Relaxed surfaces of LiO2Zr2N (P-3m1)

Miller indices refer to the conventional cell with roughly a = 3.2 Å, c = 7.2 Å. A slab's termination, or an adsorbate's site, needn't be the most stable one. Unless it was free, the lattice is the bulk crystal's, which may come from another functional.

A (0001) slab (2 Li, 2 N, 4 O and 4 Zr atoms), relaxed in RPBE:
12
Lattice="3.2166 0 0 0 5.5713 0 0 0 22.8216" pbc="T T F"
Li 0 0.061 7.961
O 1.608 4.745 8.782
O 0 1.772 8.896
Zr 0 3.681 10.074
Zr 1.608 0.951 10.169
N 1.608 2.838 11.41
N 0 5.519 11.412
Zr 0 1.835 12.653
Zr 1.608 4.676 12.748
O 1.608 1.014 13.925
O 0 3.612 14.04
Li 1.608 2.724 14.861

A (0001) slab with H added as an adsorbate (1 H, 4 Li, 4 N, 8 O and 8 Zr atoms), relaxed in RPBE with the first 14 atoms held:
25
Lattice="3.2166 5.5713 0 -3.2166 5.5713 0 0 0 22.8216" pbc="T T F"
Li 0 0.061 6.711
Li 0 5.633 6.711
O -1.608 4.745 7.532
O 1.608 4.745 7.532
O 0 1.772 7.646
O 0 7.343 7.646
Zr 0 3.681 8.824
Zr 0 9.252 8.824
Zr -1.608 6.522 8.919
Zr 1.608 6.522 8.919
N -1.608 2.838 10.16
N 1.608 2.838 10.16
N 0 5.519 10.162
N 0 11.09 10.162
Zr 0 1.855 11.415
Zr 0 7.429 11.442
Zr -1.608 4.642 11.536
Zr 1.608 4.642 11.536
O 0 3.677 12.602
O -1.603 6.544 12.642
O 1.603 6.544 12.642
O 0 9.255 12.614
Li -1.886 7.493 14.267
Li 1.886 7.493 14.267
H 0 1.945 15.352

A (0001) slab (4 Li, 4 N, 8 O and 8 Zr atoms), relaxed in RPBE with the first 14 atoms held:
24
Lattice="3.2166 5.5713 0 -3.2166 5.5713 0 0 0 22.8216" pbc="T T F"
Li 0 0.061 6.711
Li 0 5.633 6.711
O -1.608 4.745 7.532
O 1.608 4.745 7.532
O 0 1.772 7.646
O 0 7.343 7.646
Zr 0 3.681 8.824
Zr 0 9.252 8.824
Zr -1.608 6.522 8.919
Zr 1.608 6.522 8.919
N -1.608 2.838 10.16
N 1.608 2.838 10.16
N 0 5.519 10.162
N 0 11.09 10.162
Zr 0 1.834 11.404
Zr 0 7.405 11.404
Zr -1.608 4.677 11.501
Zr 1.608 4.677 11.501
O -1.608 6.581 12.675
O 1.608 6.581 12.675
O 0 3.614 12.791
O 0 9.185 12.792
Li -1.608 8.295 13.613
Li 1.608 8.295 13.613
